Relaxed point defects in HfTi2O6 (C2/m)

Each is one defect in a periodic cell, named by the atoms that it adds and removes. Nearby atoms may have rearranged, and its site needn't be the most stable one. Unless it was free, the lattice is the bulk crystal's, which may come from another functional.

One O vacancy (Hf8O47Ti16), relaxed in r2SCAN:
71
Lattice="3.19 -7.2464 -5.8089 -3.19 -7.2464 5.8089 -9.8204 0 -0.0013" pbc="T T T"
O -0.629 -7.062 -5.291
O 2.075 -7.168 -4.199
O -2.838 -5.579 -4.162
O -2.898 -8.856 -4.006
O -0.304 -9.026 -3.757
Ti 0.343 -7.212 -3.671
Ti -4.727 -8.966 -3.613
Ti -4.635 -5.538 -3.638
O -0.161 -5.466 -3.251
O -1.584 -10.832 -2.587
O -6.423 -9.038 -2.573
O -1.594 -3.601 -2.584
Ti -6.837 -7.28 -2.164
O -6.24 -5.437 -2.169
Ti -1.92 -5.398 -2.201
Ti -6.943 -3.598 -2.161
Ti -6.931 -10.809 -2.145
Ti -2.061 -9.088 -2.135
O -1.429 -7.282 -2.02
O -8.676 -7.357 -1.806
O -3.728 -5.457 -1.779
O -8.689 -10.787 -1.618
O -3.825 -9.078 -1.636
O -8.695 -3.554 -1.628
O -1.027 -12.478 -0.563
O -5.955 -7.398 -0.554
O -1.04 -5.237 -0.569
O -6.01 -10.655 -0.524
O -1.097 -9.269 -0.517
O -6.018 -3.479 -0.535
O -1.081 -2.029 -0.533
Hf -5.103 -12.665 -0.216
Hf -0.182 -7.254 -0.241
Hf -5.073 -5.428 -0.232
Hf -9.649 -10.871 0.227
Hf -9.637 -3.652 0.239
Hf -4.731 -9.026 0.258
Hf -4.735 -1.77 0.251
O -3.803 -7.055 0.544
O -8.705 -5.63 0.524
O -8.712 -12.998 0.568
O -3.861 -11.042 0.558
O -8.761 -8.859 0.554
O -3.844 -3.814 0.551
O -8.747 -1.57 0.577
O -1.097 -7.158 1.629
O -6.008 -5.521 1.639
O -1.188 -10.987 1.776
O -6.093 -8.938 1.787
O -1.177 -3.698 1.783
O -8.406 -10.916 2.013
O -3.49 -9.026 2.068
Ti -7.766 -5.472 2.146
O -8.416 -3.646 2.068
Ti -3.002 -10.92 2.179
Ti -7.913 -9.018 2.171
Ti -2.852 -7.205 2.151
Ti -2.997 -3.67 2.171
O -8.245 -7.218 2.581
O -3.333 -5.458 2.582
O -9.667 -9.099 3.239
Ti -10.009 -7.292 3.629
Ti -5.106 -5.38 3.643
Ti -5.246 -9.1 3.683
O -4.616 -7.277 3.767
O -9.523 -5.397 3.774
O -11.824 -7.363 4.015
O -6.921 -5.323 4.041
O -7.002 -9.154 4.191
O -9.161 -7.44 5.245
Hf -3.356 -7.278 5.576

One O vacancy (Hf8O47Ti16, charge -1, atomic moments summing to 0.9 μB), loosely relaxed in r2SCAN:
71
Lattice="3.19 -7.2464 -5.8089 -3.19 -7.2464 5.8089 -9.8204 0 -0.0013" pbc="T T T"
O -0.438 -7.245 -5.41
O -2.865 -8.893 -4.103
O 2.155 -7.242 -4.116
O -2.866 -5.595 -4.105
O -0.336 -9.068 -3.695
O -0.333 -5.424 -3.693
Ti -4.643 -9.001 -3.647
Ti 0.372 -7.247 -3.561
Ti -4.642 -5.491 -3.646
O -5.1 -7.245 -3.276
O -1.591 -10.853 -2.574
O -1.595 -3.64 -2.578
Ti -6.962 -10.931 -2.153
Ti -1.931 -9.092 -2.176
Ti -6.89 -7.243 -2.247
Ti -1.932 -5.399 -2.174
Ti -6.966 -3.556 -2.156
O -6.275 -9.123 -2.146
O -1.166 -7.246 -2.06
O -6.276 -5.364 -2.142
O -3.715 -9.076 -1.713
O -3.714 -5.421 -1.71
O -8.725 -10.87 -1.638
O -8.726 -3.619 -1.637
O -1.038 -9.266 -0.57
O -1.038 -5.222 -0.57
O -1.099 -12.467 -0.546
O -6.033 -11.026 -0.519
O -6.181 -7.243 -0.484
O -6.034 -3.461 -0.519
O -1.104 -2.022 -0.543
Hf -5.149 -9.075 -0.214
Hf -0.097 -7.245 -0.195
Hf -5.153 -5.408 -0.214
Hf -4.657 -12.688 0.195
Hf -9.64 -10.89 0.236
Hf -9.639 -3.602 0.239
Hf -4.659 -1.802 0.195
O -3.852 -10.707 0.54
O -8.692 -8.852 0.502
O -3.928 -7.252 0.528
O -8.693 -5.638 0.502
O -3.853 -3.788 0.54
O -8.772 -12.872 0.556
O -8.776 -1.623 0.556
O -1.154 -7.245 1.509
O -6.036 -9.016 1.69
O -6.035 -5.477 1.691
O -1.186 -10.934 1.778
O -1.186 -3.556 1.779
O -8.392 -10.884 2.021
O -8.392 -3.607 2.025
Ti -2.904 -7.248 2.058
Ti -3.008 -10.799 2.188
Ti -7.837 -9.019 2.176
Ti -7.838 -5.473 2.179
Ti -3.006 -3.694 2.187
O -3.391 -8.996 2.519
O -3.39 -5.498 2.516
O -8.181 -7.246 2.565
O -9.66 -9.062 3.264
O -9.66 -5.429 3.263
Ti -5.175 -9.096 3.635
Ti -5.175 -5.397 3.632
Ti -9.986 -7.245 3.69
O -4.697 -7.246 3.83
O -6.989 -9.207 4.094
O -11.81 -7.248 4.068
O -6.989 -5.286 4.093
O -9.079 -7.245 5.249
Hf -3.383 -7.245 5.568

One O vacancy (Hf8O47Ti16, charge +1, atomic moments summing to 0.9 μB), relaxed in r2SCAN:
71
Lattice="3.19 -7.2464 -5.8089 -3.19 -7.2464 5.8089 -9.8204 0 -0.0013" pbc="T T T"
O -0.637 -7.104 -5.319
O 2.006 -7.25 -4.227
O -2.851 -5.493 -4.227
O -2.902 -9.025 -4.045
O -5.24 -7.027 -3.795
Ti -4.733 -8.965 -3.655
O -0.358 -9.047 -3.702
Ti 0.259 -7.208 -3.688
Ti -4.543 -5.351 -3.517
O -0.172 -5.422 -3.349
O -1.598 -3.569 -2.689
O -6.471 -8.998 -2.613
Ti -6.86 -7.209 -2.301
Ti -1.865 -5.357 -2.268
Ti -2.076 -9.023 -2.219
O -1.372 -7.222 -2.156
O -6.275 -5.322 -2.164
Ti -6.862 -10.785 -2.139
O -1.383 -10.794 -2.086
Ti -7.057 -3.566 -2.141
O -8.624 -7.227 -1.808
O -3.726 -5.312 -1.815
O -3.859 -8.959 -1.724
O -8.788 -3.559 -1.662
O -8.629 -10.731 -1.617
O -5.933 -7.334 -0.673
O -5.941 -10.613 -0.563
O -1.079 -5.215 -0.608
O -1.208 -2.115 -0.553
O -6.056 -3.421 -0.542
O -0.682 -12.672 -0.433
O -1.28 -8.963 -0.407
Hf -5.049 -12.652 -0.249
Hf -0.189 -7.137 -0.247
Hf -5.117 -5.379 -0.204
Hf -0.236 -0.338 -0.241
Hf -0.123 -10.594 -0.025
Hf -4.717 -8.936 0.184
Hf -4.746 -1.846 0.209
Hf -9.643 -3.717 0.265
O -3.799 -10.988 0.46
O -8.82 -8.775 0.451
O -3.809 -6.961 0.534
O -8.798 -1.806 0.474
O -8.711 -5.587 0.551
O -3.882 -3.811 0.627
O -8.41 -11.026 1.553
O -5.992 -5.44 1.649
O -1.197 -10.917 1.741
O -6.116 -8.909 1.711
O -1.088 -7.05 1.658
O -1.194 -3.739 1.79
Ti -7.957 -9.025 2.04
O -3.49 -8.966 2
Ti -3.011 -10.855 2.098
Ti -2.837 -7.166 2.139
Ti -7.718 -5.455 2.209
O -8.414 -3.654 2.155
Ti -2.963 -3.655 2.249
O -8.225 -7.241 2.535
O -3.362 -5.44 2.639
O -9.646 -9.136 3.134
Ti -5.331 -9.111 3.603
Ti -9.989 -7.315 3.619
O -4.638 -7.33 3.806
O -9.475 -5.412 3.809
Ti -4.97 -5.413 3.814
O -7.067 -9.247 4.106
O -11.813 -7.374 4.059
O -6.835 -5.362 4.068
O -9.166 -7.487 5.231
